Relaxed point defects in ScMgAuO3 (R3m)

Each is one defect in a periodic cell, named by the atoms that it adds and removes. Nearby atoms may have rearranged, and its site needn't be the most stable one. Unless it was free, the lattice is the bulk crystal's, which may come from another functional.

O in place of one Sc atom (Au9Mg9O28Sc8, charge -4, atomic moments summing to 0.9 μB), loosely relaxed in r2SCAN:
54
Lattice="-4.872 -8.4385 0 4.872 -8.4385 0 1.624 -4.6881 8.6176" pbc="T T T"
Sc 0.025 -11.243 0.059
O 0.01 -7.517 0.898
O -1.624 -4.679 0.903
O 1.662 -10.302 1.009
O 1.59 -4.709 0.975
O 0.053 -13.168 1.068
O -1.628 -10.26 1.066
O 2.755 -7.26 1.066
O -2.722 -7.209 1.073
O -0.031 -2.411 1.06
O 0.022 -16.847 1.885
Mg 3.236 -13.127 2.837
Mg 4.869 -10.186 2.844
Mg -0.012 -7.5 2.831
Mg 1.533 -15.986 2.852
Mg 1.642 -10.298 2.932
Mg 3.349 -7.559 2.851
Mg 1.614 -4.684 2.905
Mg 0.001 -13.155 2.994
Mg -1.651 -10.288 2.992
O -0.001 -11.246 3.386
O 3.258 -11.244 3.412
O 1.626 -8.425 3.411
O -0.016 -5.628 3.381
O -1.636 -14.085 3.458
O 1.63 -14.082 3.48
O -3.275 -11.238 3.46
O -1.639 -8.413 3.478
O -0.014 -16.888 3.907
Au -1.606 -14.102 5.53
Au 1.63 -14.097 5.546
Au -3.263 -11.217 5.534
Au 0.013 -11.246 5.45
Au 3.242 -11.241 5.46
Au -1.64 -8.42 5.542
Au 1.628 -8.449 5.457
Au -0.044 -5.649 5.459
Au 0.018 -16.876 5.859
O 1.619 -19.524 7.53
O -1.472 -14.171 7.523
O 4.712 -14.165 7.452
O 0.038 -11.237 7.451
O 3.237 -11.223 7.469
O 1.65 -8.478 7.467
O 3.204 -16.864 7.575
O 1.625 -14.127 7.578
O 0.033 -16.868 7.83
Sc -0.047 -13.111 8.535
Sc 3.307 -13.11 8.506
Sc -1.626 -10.37 8.542
Sc 0.048 -7.467 8.506
Sc 4.899 -10.389 8.606
Sc 1.635 -10.313 8.586
Sc 3.2 -7.454 8.604

O in place of one Au atom (Au8Mg9O28Sc9, charge +1), loosely relaxed in r2SCAN:
54
Lattice="-4.872 -8.4385 0 4.872 -8.4385 0 1.624 -4.6881 8.6176" pbc="T T T"
Sc 0.034 -11.244 0.015
Sc -0.018 -5.63 0.045
Sc -0.002 -16.865 0.455
O -0.02 -13.133 0.978
O -1.639 -10.354 0.969
O 1.622 -10.331 1.017
O -0.021 -7.507 1.037
O -3.086 -7.423 1.036
O 3.105 -7.374 1.002
O -1.63 -4.672 1.025
O 1.64 -4.674 0.983
O 0.012 -2.049 1.048
O -0.018 -16.84 2.814
Mg 1.628 -15.906 2.99
Mg -0.027 -13.111 2.95
Mg 3.244 -13.087 2.98
Mg -1.651 -10.294 2.951
Mg 1.61 -10.276 2.972
Mg 4.869 -10.288 3.022
Mg -0.022 -7.456 2.997
Mg 3.222 -7.438 2.968
Mg 1.61 -4.648 2.952
O 1.612 -14.02 3.529
O -0.02 -11.229 3.47
O -1.634 -8.428 3.525
O 1.611 -8.399 3.509
O -1.654 -14.009 3.587
O -3.252 -11.229 3.619
O 3.226 -11.21 3.555
O -0.006 -5.575 3.552
Au 0.002 -11.228 5.532
Au 1.643 -8.426 5.548
Au -1.73 -13.974 5.641
Au 1.659 -14.033 5.565
Au 3.151 -11.238 5.588
Au -1.641 -8.431 5.561
Au 0.033 -5.562 5.638
Au -3.179 -11.331 5.679
O 0.033 -17.93 6.474
O 0.015 -16.788 7.418
O 3.238 -16.872 7.575
O 1.641 -14.072 7.576
O 3.141 -11.293 7.579
O 0.022 -11.233 7.561
O 1.621 -8.467 7.557
O 1.684 -19.827 7.693
O -1.706 -14.016 7.667
O 4.927 -14.024 7.691
Sc 4.86 -10.321 8.46
Sc -0.005 -13.112 8.561
Sc 3.245 -13.12 8.613
Sc -1.608 -10.32 8.597
Sc 0.009 -7.496 8.561
Sc 3.199 -7.492 8.569

O in place of one Au atom (Au8Mg9O28Sc9, charge -1), loosely relaxed in r2SCAN:
54
Lattice="-4.872 -8.4385 0 4.872 -8.4385 0 1.624 -4.6881 8.6176" pbc="T T T"
Sc 0.073 -11.209 0.147
Sc 0.013 -16.874 0.383
O 1.654 -4.671 0.948
O 0.026 -13.144 1.029
O -1.617 -10.278 1.037
O -0.008 -7.485 1.032
O -3.113 -7.427 1.017
O 3.145 -7.37 0.985
O -1.613 -4.709 1.028
O 0.066 -2.034 0.982
O 1.673 -10.29 1.077
O -0.017 -16.886 2.852
Mg 4.893 -10.339 2.946
Mg 1.631 -4.678 2.92
Mg 1.618 -15.937 2.977
Mg -0.004 -13.142 2.985
Mg 3.249 -13.146 2.984
Mg -1.648 -10.297 2.989
Mg 1.646 -10.296 3.032
Mg -0.019 -7.481 2.988
Mg 3.238 -7.465 2.95
O 1.619 -14.07 3.527
O -1.637 -14.045 3.53
O -3.244 -11.266 3.534
O 3.265 -11.268 3.471
O -0.005 -11.247 3.456
O -1.636 -8.425 3.532
O 1.616 -8.408 3.473
O 0.018 -5.608 3.529
Au -0.005 -11.252 5.527
Au 3.217 -11.319 5.524
Au 1.558 -8.432 5.523
Au 1.622 -14.092 5.59
Au -1.646 -14.041 5.602
Au -3.243 -11.288 5.605
Au -1.656 -8.418 5.592
Au 0.042 -5.602 5.625
O 4.084 -8.974 6.905
O 1.645 -19.749 7.647
O 3.256 -16.843 7.625
O 0.269 -16.664 7.573
O 1.666 -14.078 7.627
O -1.66 -14.024 7.644
O 3.166 -11.341 7.554
O 0.019 -11.246 7.559
O 1.516 -8.471 7.55
O 4.939 -14.031 7.688
Sc 4.855 -10.279 8.42
Sc 3.263 -7.547 8.398
Sc 0.011 -13.136 8.576
Sc 3.269 -13.104 8.608
Sc -1.619 -10.308 8.574
Sc 1.618 -10.324 8.596
Sc 0.029 -7.499 8.604

O in place of one Au atom (Au8Mg9O28Sc9, charge -3), loosely relaxed in r2SCAN:
54
Lattice="-4.872 -8.4385 0 4.872 -8.4385 0 1.624 -4.6881 8.6176" pbc="T T T"
Sc -1.627 -8.416 0.022
Sc 1.636 -8.411 0.036
Sc -3.227 -5.643 0.026
Sc 0.006 -5.622 0.025
Sc -1.595 -2.819 0.039
Sc 0.001 -16.878 0.25
O 1.628 -10.315 1.042
O -0.003 -7.49 1.046
O -2.963 -7.342 1.046
O 2.981 -7.346 1.043
O -1.613 -4.699 1.049
O 0.004 -2.175 1.047
O 0.034 -13.146 1.07
O -1.62 -10.28 1.072
O 1.585 -4.712 1.07
O 0.014 -16.854 2.141
Mg -0.01 -13.16 3.011
Mg 3.239 -13.134 3.002
Mg -1.662 -10.3 3.013
Mg 1.628 -10.306 2.98
Mg -0.015 -7.495 3
Mg 1.616 -4.69 3.021
Mg 1.408 -16.063 3.244
Mg 4.867 -10.083 3.181
Mg 3.444 -7.62 3.203
O 1.612 -14.087 3.537
O -0.016 -11.257 3.469
O 3.252 -11.242 3.491
O -1.65 -8.429 3.539
O 1.626 -8.432 3.497
O -1.629 -14.085 3.569
O -3.271 -11.244 3.569
O -0.012 -5.626 3.56
O -0.033 -16.906 4.458
Au 0.01 -11.252 5.536
Au 3.237 -11.23 5.549
Au -1.634 -14.058 5.648
Au 1.615 -14.072 5.596
Au -3.249 -11.268 5.646
Au 1.635 -8.464 5.554
Au -1.628 -8.449 5.597
Au 0.027 -5.611 5.64
O 3.246 -16.879 7.621
O 1.626 -14.075 7.621
O 0.043 -11.232 7.559
O 3.206 -11.231 7.57
O 1.624 -8.488 7.573
O 1.63 -19.725 7.693
O 0.004 -16.875 7.738
O 4.902 -14.053 7.685
O -1.648 -14.048 7.693
Sc 1.572 -15.97 8.59
Sc 4.853 -10.289 8.6
Sc 3.265 -7.533 8.602

O in place of one Au atom (Au8Mg9O28Sc9, charge -2, atomic moments summing to 0.9 μB), loosely relaxed in r2SCAN:
54
Lattice="-4.872 -8.4385 0 4.872 -8.4385 0 1.624 -4.6881 8.6176" pbc="T T T"
Sc -1.628 -8.423 0.01
Sc 1.633 -8.422 0.023
Sc -3.234 -5.643 0.014
Sc 0.003 -5.629 0.031
Sc -1.603 -2.818 0.024
Sc -0.001 -16.881 0.336
O 1.631 -10.315 1.038
O -0.003 -7.496 1.048
O -1.617 -4.701 1.048
O 0.023 -13.146 1.06
O -1.625 -10.292 1.06
O -3.018 -7.375 1.058
O 3.027 -7.376 1.051
O 1.596 -4.709 1.062
O 0.005 -2.131 1.051
O 0.004 -16.871 2.322
Mg -0.01 -13.144 3.008
Mg 3.247 -13.13 3.003
Mg -1.65 -10.306 3.008
Mg 1.624 -10.308 2.98
Mg -0.008 -7.493 3.003
Mg 1.619 -4.688 3.017
Mg 1.518 -15.996 3.135
Mg 4.875 -10.199 3.115
Mg 3.346 -7.55 3.117
O 1.616 -14.068 3.536
O -0.012 -11.252 3.483
O 3.247 -11.245 3.506
O -1.636 -8.435 3.539
O 1.624 -8.435 3.509
O -1.627 -14.067 3.582
O -3.258 -11.249 3.583
O -0.006 -5.624 3.567
O -0.014 -16.881 4.384
Au 0.002 -11.246 5.548
Au 1.613 -14.056 5.594
Au 3.227 -11.248 5.562
Au 1.614 -8.455 5.563
Au -1.624 -8.443 5.595
Au -1.653 -14.038 5.661
Au -3.244 -11.288 5.662
Au 0.024 -5.604 5.65
O 3.247 -16.886 7.618
O 1.623 -14.073 7.618
O 0.033 -11.238 7.574
O 3.211 -11.241 7.581
O 1.62 -8.487 7.582
O 1.631 -19.758 7.707
O 0.005 -16.879 7.7
O -1.672 -14.034 7.705
O 4.925 -14.041 7.7
Sc 1.575 -15.971 8.587
Sc 4.858 -10.29 8.584
Sc 3.267 -7.532 8.582

Mg in place of one O atom (Au9Mg10O26Sc9, charge +2), relaxed in r2SCAN:
54
Lattice="-4.872 -8.4385 0 4.872 -8.4385 0 1.624 -4.6881 8.6176" pbc="T T T"
Sc 3.25 -5.759 0.03
Sc -0.001 -0.029 0.019
Sc 0.096 -11.292 0.099
Sc 1.52 -2.837 0.088
Sc -1.627 -8.398 0.183
O 1.655 -4.7 0.936
O -0.04 -13.15 0.973
O -1.623 -10.408 0.975
O 1.623 -10.345 1.031
O 3.242 -7.559 1.032
O 0.022 -7.513 1.035
O -1.604 -4.717 0.954
O 0.004 -1.899 1.04
O -3.265 -7.515 1.056
Mg 3.291 -13.079 2.898
Mg 1.579 -4.649 2.903
Mg -0.008 -13.127 2.968
Mg -1.63 -10.324 2.995
Mg 1.631 -10.302 3.025
Mg 0.009 -7.482 3.019
Mg 3.277 -7.512 3.049
Mg 1.589 -15.933 3.067
Mg 4.867 -10.213 3.051
O -1.683 -14.02 3.427
O 1.673 -14.003 3.433
O -0.001 -11.257 3.492
O -3.272 -11.233 3.499
O 3.266 -11.228 3.508
O -1.623 -8.441 3.477
O 1.625 -8.429 3.51
O -0.003 -5.6 3.497
O -0.001 -16.83 3.622
Au -1.968 -13.857 5.46
Au 1.963 -13.856 5.462
Au -1.632 -8.458 5.541
Au -3.261 -11.251 5.566
Au -0.005 -11.294 5.556
Au 3.261 -11.249 5.561
Au 1.637 -8.439 5.554
Au -0.001 -5.642 5.557
Au -0.002 -17.356 6.248
Mg -0.001 -14.907 6.471
O 1.55 -14.111 7.55
O 1.64 -19.77 7.605
O 3.248 -16.893 7.591
O -1.55 -14.099 7.552
O 4.878 -14.088 7.598
O -0.006 -11.337 7.601
O 3.246 -11.338 7.595
O 1.622 -8.439 7.589
Sc 1.617 -10.345 8.519
Sc 3.248 -13.162 8.614
Sc -1.616 -10.347 8.566
Sc -0.002 -7.536 8.562

Mg in place of one O atom (Au9Mg10O26Sc9, charge +4), loosely relaxed in r2SCAN:
54
Lattice="-4.872 -8.4385 0 4.872 -8.4385 0 1.624 -4.6881 8.6176" pbc="T T T"
Sc 0.178 -11.211 0.1
Sc 3.306 -5.797 0.106
Sc -3.328 -11.182 0.613
O -0.001 -13.123 0.92
O 1.7 -10.331 1.026
O -3.204 -7.554 0.966
O 3.286 -7.552 1.04
O 0.04 -7.529 0.973
O -1.559 -4.707 0.983
O 1.724 -4.714 1.04
O -1.531 -10.375 1.069
O -0.087 -1.82 1.162
Mg 1.578 -15.942 2.944
Mg 0.009 -13.124 2.92
Mg -0.056 -7.492 2.935
Mg 3.221 -13.136 2.977
Mg 1.645 -10.32 2.995
Mg 3.187 -7.482 3.028
Mg 1.588 -4.707 3.034
Mg -1.58 -10.298 3.083
Mg 4.783 -10.263 3.132
O -3.275 -11.228 3.444
O 1.592 -14.081 3.506
O -1.625 -14.008 3.49
O 0.034 -11.272 3.518
O 1.54 -8.449 3.493
O -0.036 -5.637 3.52
O -0.067 -16.817 3.561
O 3.217 -11.28 3.575
O -1.663 -8.414 3.554
Au -1.583 -13.729 5.535
Au -3.266 -11.309 5.549
Au 1.346 -8.59 5.532
Au 0.581 -17.144 5.616
Au 1.56 -14.159 5.56
Au 0.067 -11.293 5.554
Au 3.29 -11.229 5.606
Au -1.561 -8.379 5.602
Au -0.023 -5.646 5.558
Mg 3.342 -7.553 6.437
O 1.658 -19.76 7.579
O 3.334 -16.872 7.614
O -1.551 -14.314 7.635
O 1.656 -14.143 7.589
O 4.926 -14.099 7.583
O 0.065 -11.286 7.572
O 3.334 -11.25 7.622
O 1.874 -8.379 7.621
Sc -3.211 -13.163 8.591
Sc 0.063 -13.156 8.597
Sc 3.286 -13.151 8.56
Sc -1.557 -10.35 8.575
Sc 1.68 -10.344 8.6
Sc 0.063 -7.523 8.594

Mg in place of one O atom (Au9Mg10O26Sc9, charge -2), loosely relaxed in r2SCAN:
54
Lattice="-4.872 -8.4385 0 4.872 -8.4385 0 1.624 -4.6881 8.6176" pbc="T T T"
Sc -3.237 -5.691 0.005
Sc -3.208 -11.327 0.051
Sc 3.24 -11.308 0.066
Sc 0.001 -5.671 0.086
Sc -1.635 -8.543 0.16
O 0.003 -13.109 0.798
O 1.613 -10.383 1
O 3.248 -7.63 0.957
O -1.568 -10.489 1.128
O -3.339 -7.56 1.07
O 0.071 -7.525 1.072
O 1.639 -4.758 1.084
O -1.65 -4.744 1.079
O -0.042 -1.891 1.081
Mg -0.007 -12.953 2.636
Mg 1.606 -10.309 2.94
Mg 3.215 -7.541 2.89
Mg 1.63 -15.967 3.003
Mg 4.85 -10.412 2.996
Mg -1.603 -10.346 3.048
Mg 0.035 -7.508 2.995
Mg 3.137 -13.21 3.106
Mg 1.748 -4.764 3.091
O -1.386 -14.137 3.192
O 1.379 -14.108 3.221
O -3.25 -11.253 3.438
O 3.204 -11.258 3.433
O -1.602 -8.45 3.44
O 0.017 -5.638 3.418
O 0.028 -11.243 3.52
O 1.634 -8.461 3.512
Mg -0.01 -14.393 4.762
Au -0.018 -17.027 5.013
Au -3.346 -11.067 5.521
Au 3.278 -11.08 5.53
Au -1.587 -8.454 5.532
Au 0.062 -5.803 5.529
Au 0.034 -11.429 5.62
Au 1.646 -8.461 5.608
Au 2.294 -13.635 5.664
Au -2.197 -13.521 5.69
O -0.071 -16.919 7.511
O 1.604 -19.687 7.581
O 3.316 -16.939 7.563
O 4.878 -14.197 7.606
O 3.233 -11.221 7.604
O 0.01 -11.341 7.694
O 1.623 -8.497 7.66
O 1.498 -14.099 7.809
O -1.528 -14.187 7.866
Sc 1.574 -15.986 8.422
Sc 3.211 -13.202 8.521
Sc 1.649 -4.779 8.507
Sc 4.855 -10.33 8.575

Mg in place of one O atom (Au9Mg10O26Sc9, charge +3, atomic moments summing to 0.7 μB), loosely relaxed in r2SCAN:
54
Lattice="-4.872 -8.4385 0 4.872 -8.4385 0 1.624 -4.6881 8.6176" pbc="T T T"
Sc 0.14 -11.231 0.001
Sc -4.848 -8.463 0.003
Sc 3.301 -5.763 0.023
Sc -3.329 -11.192 0.608
O -0.009 -13.122 0.908
O -1.535 -10.378 1.049
O 1.662 -10.348 0.997
O -3.209 -7.547 0.991
O 0.029 -7.521 0.984
O 3.283 -7.518 1.031
O -1.564 -4.706 0.988
O 1.714 -4.722 1.031
O -0.089 -1.825 1.177
Mg 0.022 -13.126 2.902
Mg -0.028 -7.494 2.942
Mg 1.587 -15.954 2.986
Mg 3.245 -13.14 2.978
Mg 1.649 -10.333 2.965
Mg 3.251 -7.502 3.037
Mg 1.613 -4.724 3.024
Mg -1.567 -10.306 3.06
Mg 4.811 -10.251 3.168
O -3.253 -11.244 3.419
O 1.612 -14.073 3.488
O -1.599 -14.02 3.49
O 0.041 -11.277 3.509
O 1.576 -8.459 3.473
O -1.638 -8.425 3.523
O -0.011 -5.641 3.518
O -0.016 -16.833 3.625
O 3.227 -11.281 3.552
Au 1.596 -14.111 5.545
Au -1.582 -13.717 5.534
Au -3.239 -11.296 5.528
Au 1.334 -8.607 5.517
Au 0.069 -11.288 5.551
Au 3.268 -11.259 5.589
Au -1.583 -8.406 5.568
Au 0.01 -5.648 5.565
Au 0.48 -17.137 5.892
Mg 3.287 -7.525 6.47
O 1.675 -19.772 7.568
O 3.343 -16.891 7.592
O -1.586 -14.273 7.648
O 1.653 -14.1 7.582
O 4.924 -14.093 7.597
O 0.052 -11.284 7.577
O 3.3 -11.269 7.61
O 1.824 -8.374 7.626
Sc 0.05 -13.151 8.601
Sc 3.277 -13.147 8.577
Sc -1.567 -10.351 8.586
Sc 1.669 -10.345 8.594
Sc 0.041 -7.517 8.6

Mg in place of one O atom (Au9Mg10O26Sc9, charge -1, atomic moments summing to 0.7 μB), loosely relaxed in r2SCAN:
54
Lattice="-4.872 -8.4385 0 4.872 -8.4385 0 1.624 -4.6881 8.6176" pbc="T T T"
Sc -3.207 -11.319 0.046
Sc -1.629 -2.861 0.046
Sc 0.007 -5.667 0.07
Sc -1.637 -8.522 0.158
O 0.031 -13.11 0.801
O 1.611 -10.376 0.999
O 3.252 -7.623 0.97
O -1.541 -10.463 1.101
O -3.332 -7.508 1.072
O 0.064 -7.521 1.072
O 1.64 -4.756 1.08
O -1.66 -4.746 1.05
O -0.055 -1.886 1.083
Mg 0.037 -12.969 2.647
Mg 1.607 -10.316 2.946
Mg 3.211 -7.555 2.9
Mg 1.627 -15.955 3.01
Mg 3.177 -13.205 3.041
Mg 4.842 -10.426 3.003
Mg -1.598 -10.346 3.027
Mg 0.033 -7.512 2.999
Mg 1.769 -4.771 3.092
O -1.356 -14.149 3.182
O 1.428 -14.083 3.375
O -3.245 -11.256 3.436
O -1.61 -8.45 3.433
O 0.02 -5.638 3.438
O 0.027 -11.255 3.526
O 3.193 -11.287 3.464
O 1.631 -8.468 3.52
Mg -0.106 -14.426 4.783
Au -0.008 -17.033 5.024
Au 3.246 -11.153 5.55
Au -3.359 -11.073 5.508
Au -1.593 -8.456 5.515
Au 0.03 -5.768 5.527
Au 0.027 -11.406 5.605
Au 1.655 -8.46 5.606
Au 2.239 -13.772 5.695
Au -2.223 -13.512 5.717
O -0.061 -16.917 7.506
O 3.314 -16.917 7.541
O 1.588 -19.686 7.563
O 4.866 -14.172 7.591
O 3.236 -11.247 7.606
O 1.521 -14.069 7.742
O 0.025 -11.345 7.66
O 1.631 -8.487 7.652
O -1.536 -14.164 7.881
Sc 1.582 -15.982 8.418
Sc -1.611 -10.367 8.549
Sc 1.643 -4.764 8.535
Sc 3.228 -13.189 8.572
Sc 4.858 -10.324 8.587

Mg in place of one O atom (Au9Mg10O26Sc9, charge -3, atomic moments summing to 0.5 μB), relaxed in r2SCAN:
54
Lattice="-4.872 -8.4385 0 4.872 -8.4385 0 1.624 -4.6881 8.6176" pbc="T T T"
Sc 3.223 -5.644 0.023
Sc 3.234 -11.315 0.056
Sc -1.637 -8.544 0.147
Sc 0.004 -5.672 0.103
Sc 1.654 -2.893 0.068
O 0.037 -13.105 0.81
O 1.611 -10.383 0.999
O 3.219 -7.628 0.954
O -3.315 -7.531 1.04
O -1.574 -10.469 1.138
O 0.061 -7.535 1.067
O 1.61 -4.757 1.118
O -1.662 -4.748 1.066
O -0.051 -1.94 1.053
Mg 0.005 -12.95 2.647
Mg 1.623 -10.302 2.939
Mg 3.263 -7.586 2.895
Mg 1.588 -15.982 2.976
Mg 4.84 -10.371 2.971
Mg 0.033 -7.505 2.992
Mg 3.143 -13.209 3.099
Mg -1.614 -10.332 3.054
Mg 1.752 -4.769 3.117
O -1.378 -14.152 3.154
O 1.39 -14.108 3.216
O 3.213 -11.264 3.42
O -3.261 -11.245 3.444
O -1.614 -8.432 3.415
O 0.016 -5.637 3.38
O 0.028 -11.229 3.511
O 1.631 -8.453 3.509
Mg 0.013 -14.415 4.763
Au 0.048 -17.019 4.984
Au -3.348 -11.078 5.532
Au 3.298 -11.07 5.539
Au -1.631 -8.43 5.512
Au 0.069 -5.817 5.528
Au 0.04 -11.427 5.607
Au 1.65 -8.476 5.602
Au 2.329 -13.614 5.658
Au -2.2 -13.515 5.688
O 3.308 -16.931 7.547
O 1.587 -19.691 7.594
O -0.092 -16.948 7.639
O 4.882 -14.192 7.629
O 3.235 -11.203 7.624
O 0.023 -11.338 7.673
O 1.622 -8.513 7.651
O 1.5 -14.099 7.803
O -1.551 -14.183 7.877
Sc 1.56 -15.992 8.413
Sc 3.211 -13.199 8.508
Sc -1.611 -10.379 8.598
Sc 1.637 -4.782 8.552

Mg in place of one Sc atom (Au9Mg10O27Sc8, charge -1), relaxed in r2SCAN:
54
Lattice="-4.872 -8.4385 0 4.872 -8.4385 0 1.624 -4.6881 8.6176" pbc="T T T"
Sc 0.003 -5.629 0.005
O 0.004 -13.128 1.028
O -1.619 -10.319 1.027
O 1.626 -10.318 1.023
O -3.224 -7.493 1.018
O 0.002 -7.502 1.019
O 3.231 -7.494 1.017
O -1.619 -4.693 1.018
O 1.626 -4.695 1.022
O 0.003 -1.906 1.018
Mg 1.617 -15.938 2.96
Mg -0.004 -13.126 2.986
Mg 3.245 -13.124 2.975
Mg -1.631 -10.309 2.986
Mg 1.624 -10.308 2.977
Mg 4.873 -10.307 2.961
Mg -0.004 -7.495 2.975
Mg 3.25 -7.498 2.96
Mg 1.623 -4.684 2.981
O -0.004 -16.874 3.498
O -1.628 -14.063 3.497
O 1.621 -14.063 3.494
O -3.252 -11.249 3.499
O -0.002 -11.247 3.486
O 3.247 -11.247 3.487
O -1.629 -8.433 3.495
O 1.621 -8.433 3.488
O -0.003 -5.621 3.493
Au 0.003 -16.88 5.566
Au -1.621 -14.068 5.571
Au 1.627 -14.07 5.564
Au -3.246 -11.254 5.572
Au 0.005 -11.252 5.555
Au 3.248 -11.251 5.554
Au -1.624 -8.44 5.564
Au 1.626 -8.442 5.555
Au 0.001 -5.628 5.569
O 1.628 -19.699 7.604
O 0.006 -16.881 7.605
O 3.252 -16.882 7.603
O -1.624 -14.067 7.603
O 1.629 -14.07 7.602
O 4.881 -14.067 7.601
O 0.012 -11.251 7.593
O 3.246 -11.251 7.593
O 1.629 -8.452 7.593
Sc 1.626 -15.94 8.598
Mg -3.245 -13.126 8.604
Sc -0.033 -13.125 8.605
Sc 3.289 -13.127 8.601
Sc -1.639 -10.347 8.603
Sc 4.89 -10.346 8.607
Sc 0.022 -7.473 8.604
Sc 3.23 -7.473 8.605

Sc in place of one O atom (Au9Mg9O26Sc10, charge +1), loosely relaxed in r2SCAN:
54
Lattice="-4.872 -8.4385 0 4.872 -8.4385 0 1.624 -4.6881 8.6176" pbc="T T T"
Sc -3.223 -11.155 0.023
Sc 0.099 -11.145 0.029
Sc 0.03 -5.621 0.138
Sc -1.526 -14.132 0.368
Sc 3.206 -11.167 0.478
O 0.063 -13.019 1.026
O -1.596 -10.316 0.978
O 1.488 -10.1 1.008
O -3.222 -7.491 1.013
O 0.026 -7.488 0.986
O -1.594 -4.803 0.977
O 0.185 -1.808 1.002
O 3.285 -7.554 1.098
O 1.701 -4.554 1.09
O 3.198 -11.219 2.573
Mg 3.197 -13.15 2.925
Mg -0.122 -7.493 2.93
Mg 1.481 -16.04 3.014
Mg 0.013 -13.096 3.007
Mg -1.666 -10.311 2.98
Mg 1.587 -10.275 2.996
Mg 4.836 -10.319 3.018
Mg 3.23 -7.555 3.086
Mg 1.597 -4.656 3.071
O -1.625 -14.066 3.442
O 1.499 -8.383 3.448
O 1.572 -14.147 3.462
O -0.034 -11.224 3.485
O -0.023 -5.644 3.505
O -3.277 -11.223 3.582
O -1.702 -8.449 3.551
O -0.106 -16.963 3.701
Au 3.18 -12.012 5.278
Au 1.519 -14.138 5.522
Au -1.614 -14.031 5.517
Au 0.027 -11.224 5.548
Au 1.361 -8.293 5.477
Au -3.328 -11.179 5.64
Au -1.604 -8.413 5.632
Au 0.055 -5.715 5.61
Au 0.439 -16.579 6.346
Sc 3.372 -9.73 6.265
O 1.957 -8.629 7.443
O -1.591 -14.008 7.552
O 1.635 -13.993 7.553
O 0.075 -11.225 7.579
O 1.584 -19.642 7.679
O 3.385 -16.779 7.693
O 4.921 -14.125 7.675
O 3.405 -11.02 7.755
Sc 3.286 -13.069 8.489
Sc -1.572 -10.279 8.512
Sc -3.199 -13.111 8.575
Sc 0.015 -13.075 8.581

Sc in place of one O atom (Au9Mg9O26Sc10, charge +3), loosely relaxed in r2SCAN:
54
Lattice="-4.872 -8.4385 0 4.872 -8.4385 0 1.624 -4.6881 8.6176" pbc="T T T"
Sc -3.266 -11.217 0.043
Sc -1.6 -8.44 0.016
Sc -3.22 -5.646 0.033
Sc -1.592 -2.832 0.005
Sc 0.008 -5.65 0.08
Sc 0.124 -11.191 0.242
O 3.28 -7.494 0.891
O -0.033 -13.132 1.019
O -1.613 -10.362 1.032
O -3.259 -7.541 1.044
O 1.727 -4.679 0.965
O 0.042 -1.867 0.985
O 1.705 -10.278 1.099
O 0.052 -7.539 1.07
O -1.618 -4.686 1.067
Mg 3.218 -7.392 2.755
Mg 4.898 -10.343 2.898
Mg 1.539 -15.976 3.029
Mg -0.01 -13.127 3.015
Mg 3.226 -13.145 3.026
Mg -1.637 -10.314 3.017
Mg 1.605 -10.326 3.03
Mg -0.007 -7.509 3.026
Mg 1.638 -4.666 2.963
O -0.196 -16.919 3.548
O -1.635 -14.074 3.509
O -3.262 -11.239 3.504
O -0.009 -11.245 3.527
O 0.017 -5.615 3.492
O 1.594 -14.09 3.558
O 3.262 -11.209 3.571
O -1.663 -8.438 3.555
O 1.763 -8.441 3.652
Sc 3.457 -8.846 5.056
Au 0.003 -5.589 5.548
Au -1.599 -14.161 5.551
Au 1.611 -14.093 5.617
Au 3.231 -11.424 5.61
Au 0.005 -11.259 5.599
Au -3.233 -11.243 5.555
Au -1.697 -8.448 5.609
Au 1.063 -8.294 5.713
Au 0.537 -16.773 6.573
O 1.696 -19.701 7.578
O -1.572 -14.096 7.577
O 4.885 -14.101 7.576
O 0.035 -11.259 7.637
O 3.225 -11.277 7.606
O 3.252 -16.859 7.656
O 1.654 -14.103 7.657
O 1.652 -8.469 7.67
Sc -3.201 -13.134 8.516
Sc 3.264 -13.14 8.56
Sc 4.914 -10.376 8.56

Sc in place of one O atom (Au9Mg9O26Sc10, charge +5), loosely relaxed in r2SCAN:
54
Lattice="-4.872 -8.4385 0 4.872 -8.4385 0 1.624 -4.6881 8.6176" pbc="T T T"
Sc 0.046 -11.19 0.021
Sc 3.255 -11.188 0.06
Sc 1.653 -8.378 0.108
O 0.058 -13.073 0.945
O -0.071 -7.488 0.938
O 3.431 -7.499 0.908
O -1.667 -4.64 0.948
O 1.634 -4.588 0.95
O 1.629 -10.28 1.054
O -1.723 -10.105 1.054
O 0.073 -1.741 1.069
Sc -3.315 -9.234 1.993
Mg 0.037 -13.202 2.913
Mg 3.184 -13.215 2.897
Mg -0.04 -7.473 2.91
Mg 3.298 -7.485 2.912
Mg 1.637 -4.625 2.929
Mg 1.629 -10.299 3.015
Mg -1.366 -10.419 3.128
O -3.231 -11.02 3.309
Mg 4.623 -10.502 3.271
O 0.091 -16.979 3.421
O -1.759 -8.49 3.382
O 1.627 -8.398 3.424
O 0.005 -5.584 3.406
O 1.605 -14.121 3.5
O -1.628 -14.046 3.486
O 0.14 -11.385 3.545
O 3.066 -11.418 3.584
Mg 1.59 -15.887 4.185
Au -3.197 -11.084 5.429
Au -0.054 -5.642 5.45
Au -1.399 -8.503 5.521
Au 1.625 -8.347 5.492
Au -0.208 -17.023 5.58
Au -1.634 -13.978 5.555
Au 1.69 -13.819 5.56
Au 0.022 -11.268 5.581
Au 3.203 -11.284 5.628
O 1.662 -19.562 7.472
O 3.282 -16.711 7.543
O 4.711 -14.119 7.489
O 1.579 -8.358 7.548
O 0.045 -16.795 7.586
O 1.798 -14.064 7.561
O -0.059 -11.192 7.611
O 3.273 -11.218 7.646
O -1.633 -13.886 7.664
Sc 1.388 -4.618 8.019
Sc 0.234 -13.105 8.213
Sc 3.255 -18.495 8.379
Sc 3.232 -7.523 8.389
Sc 0.01 -18.686 8.608
Sc 1.627 -10.25 8.606
